Relaxed structures from a DFT study of CH3C(C)C(CH)O adsorbed on Ru(0001)

They can include metastable forms and reference structures, such as a clean host or a free molecule. Learned potentials proposed many of the starting structures, and made any amorphous part.

A slab (C5H4ORu64), relaxed in rev-vdW-DF2 with the first 32 atoms held:
74
Lattice="10.8425 0 0 -5.4212 9.3898 0 0 0 25" pbc="T T F"
Ru 0 1.565 6
Ru 2.711 1.565 6
Ru 5.421 1.565 6
Ru 8.132 1.565 6
Ru -1.355 3.912 6
Ru 1.355 3.912 6
Ru 4.066 3.912 6
Ru 6.777 3.912 6
Ru -2.711 6.26 6
Ru 0 6.26 6
Ru 2.711 6.26 6
Ru 5.421 6.26 6
Ru -4.066 8.607 6
Ru -1.355 8.607 6
Ru 1.355 8.607 6
Ru 4.066 8.607 6
Ru 1.355 0.783 8.138
Ru 4.066 0.783 8.138
Ru 6.777 0.783 8.138
Ru 9.487 0.783 8.138
Ru 0 3.13 8.138
Ru 2.711 3.13 8.138
Ru 5.421 3.13 8.138
Ru 8.132 3.13 8.138
Ru -1.355 5.477 8.138
Ru 1.355 5.477 8.138
Ru 4.066 5.477 8.138
Ru 6.777 5.477 8.138
Ru -2.711 7.825 8.138
Ru 0 7.825 8.138
Ru 2.711 7.825 8.138
Ru 5.421 7.825 8.138
Ru 2.729 6.257 10.245
Ru 0.007 1.565 10.272
Ru 2.712 1.56 10.274
Ru 5.429 1.552 10.271
Ru 8.137 1.558 10.27
Ru -1.351 3.909 10.268
Ru 1.361 3.916 10.283
Ru 4.075 3.9 10.253
Ru 6.778 3.912 10.273
Ru 5.434 6.25 10.251
Ru -2.711 6.259 10.274
Ru 0.013 6.252 10.287
Ru -4.054 8.606 10.274
Ru -1.347 8.609 10.272
Ru 1.358 8.602 10.264
Ru 4.075 8.609 10.272
Ru 1.356 0.794 12.332
Ru 4.07 0.789 12.328
Ru 6.787 0.77 12.327
Ru 9.481 0.792 12.33
Ru -0.002 3.134 12.331
Ru 2.712 3.098 12.333
Ru 5.412 3.099 12.325
Ru 8.126 3.135 12.335
Ru -1.382 5.471 12.332
Ru -2.675 7.844 12.329
Ru -0.028 7.832 12.329
Ru 4.031 5.431 12.418
Ru 6.853 5.448 12.417
Ru 1.363 5.483 12.375
Ru 2.694 7.878 12.376
Ru 5.418 7.878 12.393
C 5.475 6.193 13.625
C 2.854 6.385 13.84
H 1.94 5.908 14.336
C 5.124 7.158 14.594
C 3.647 7.122 14.908
H -3.758 7.702 15.299
C 6.037 7.744 15.629
H 5.763 8.786 15.846
O 3.162 7.573 15.932
H 5.938 7.18 16.572

A slab (C5H4ORu64), relaxed in rev-vdW-DF2 with the first 32 atoms held:
74
Lattice="10.8425 0 0 -5.4212 9.3898 0 0 0 25" pbc="T T F"
Ru 0 1.565 6
Ru 2.711 1.565 6
Ru 5.421 1.565 6
Ru 8.132 1.565 6
Ru -1.355 3.912 6
Ru 1.355 3.912 6
Ru 4.066 3.912 6
Ru 6.777 3.912 6
Ru -2.711 6.26 6
Ru 0 6.26 6
Ru 2.711 6.26 6
Ru 5.421 6.26 6
Ru -4.066 8.607 6
Ru -1.355 8.607 6
Ru 1.355 8.607 6
Ru 4.066 8.607 6
Ru 1.355 0.783 8.138
Ru 4.066 0.783 8.138
Ru 6.777 0.783 8.138
Ru 9.487 0.783 8.138
Ru 0 3.13 8.138
Ru 2.711 3.13 8.138
Ru 5.421 3.13 8.138
Ru 8.132 3.13 8.138
Ru -1.355 5.477 8.138
Ru 1.355 5.477 8.138
Ru 4.066 5.477 8.138
Ru 6.777 5.477 8.138
Ru -2.711 7.825 8.138
Ru 0 7.825 8.138
Ru 2.711 7.825 8.138
Ru 5.421 7.825 8.138
Ru 2.705 1.571 10.238
Ru 5.419 1.573 10.242
Ru 0.002 1.557 10.272
Ru 8.143 1.566 10.274
Ru -1.341 3.91 10.275
Ru 1.358 3.917 10.274
Ru 4.082 3.904 10.266
Ru 6.778 3.904 10.272
Ru -2.7 6.265 10.287
Ru 0.006 6.253 10.273
Ru 2.717 6.255 10.267
Ru 5.431 6.253 10.266
Ru -4.054 8.602 10.278
Ru -1.341 8.612 10.253
Ru 1.349 8.595 10.296
Ru 4.075 8.602 10.277
Ru 1.332 0.8 12.326
Ru 9.502 0.775 12.329
Ru 0.009 3.121 12.326
Ru 2.696 3.123 12.32
Ru 8.171 3.143 12.326
Ru -1.361 5.422 12.331
Ru 1.372 5.449 12.32
Ru 4.084 5.457 12.331
Ru 6.771 5.461 12.334
Ru 2.761 7.816 12.33
Ru 5.445 7.81 12.327
Ru 3.999 0.828 12.41
Ru 6.831 0.752 12.367
Ru 5.44 3.193 12.434
Ru -2.722 7.806 12.372
Ru 0.087 7.718 12.485
C 5.416 1.625 13.647
C -1.314 8.737 13.783
H -2.109 8.183 14.377
C 0.03 8.77 14.433
C 6.107 0.711 14.5
O 0.588 7.642 14.702
H 7.608 1.97 15.385
C 7.083 1.028 15.593
H 7.822 0.22 15.697
H 6.554 1.129 16.557

A slab (C5H4ORu64), relaxed in rev-vdW-DF2 with the first 32 atoms held:
74
Lattice="10.8425 0 0 -5.4212 9.3898 0 0 0 25" pbc="T T F"
Ru 0 1.565 6
Ru 2.711 1.565 6
Ru 5.421 1.565 6
Ru 8.132 1.565 6
Ru -1.355 3.912 6
Ru 1.355 3.912 6
Ru 4.066 3.912 6
Ru 6.777 3.912 6
Ru -2.711 6.26 6
Ru 0 6.26 6
Ru 2.711 6.26 6
Ru 5.421 6.26 6
Ru -4.066 8.607 6
Ru -1.355 8.607 6
Ru 1.355 8.607 6
Ru 4.066 8.607 6
Ru 1.355 0.783 8.138
Ru 4.066 0.783 8.138
Ru 6.777 0.783 8.138
Ru 9.487 0.783 8.138
Ru 0 3.13 8.138
Ru 2.711 3.13 8.138
Ru 5.421 3.13 8.138
Ru 8.132 3.13 8.138
Ru -1.355 5.477 8.138
Ru 1.355 5.477 8.138
Ru 4.066 5.477 8.138
Ru 6.777 5.477 8.138
Ru -2.711 7.825 8.138
Ru 0 7.825 8.138
Ru 2.711 7.825 8.138
Ru 5.421 7.825 8.138
Ru 2.739 6.252 10.225
Ru 0.005 1.549 10.276
Ru 2.721 1.553 10.273
Ru 5.433 1.56 10.267
Ru 8.139 1.562 10.278
Ru -1.355 3.922 10.271
Ru 1.364 3.896 10.254
Ru 4.071 3.918 10.272
Ru 6.782 3.914 10.268
Ru -2.693 6.251 10.259
Ru -0.001 6.251 10.26
Ru 5.421 6.257 10.277
Ru -4.056 8.61 10.279
Ru -1.363 8.604 10.265
Ru 1.369 8.603 10.285
Ru 4.067 8.604 10.274
Ru 1.365 0.779 12.331
Ru 4.056 0.811 12.316
Ru 6.804 0.827 12.331
Ru 9.485 0.779 12.335
Ru -0.007 3.084 12.32
Ru 2.718 3.086 12.323
Ru 5.414 3.141 12.336
Ru 8.132 3.148 12.334
Ru 6.777 5.476 12.333
Ru -2.738 7.82 12.33
Ru 5.447 7.843 12.329
Ru 1.308 5.391 12.362
Ru 4.143 5.448 12.43
Ru -0.032 7.912 12.371
Ru 2.688 7.861 12.391
Ru -1.312 5.473 12.45
C 2.735 6.156 13.622
C 0.078 5.622 14.025
C 0.623 6.968 14.363
C 2.123 7.094 14.496
O -0.14 8.011 14.488
H 0.127 4.859 14.819
H 3.814 7.967 15.501
C 2.734 7.835 15.648
H 2.265 8.823 15.764
H 2.574 7.273 16.585
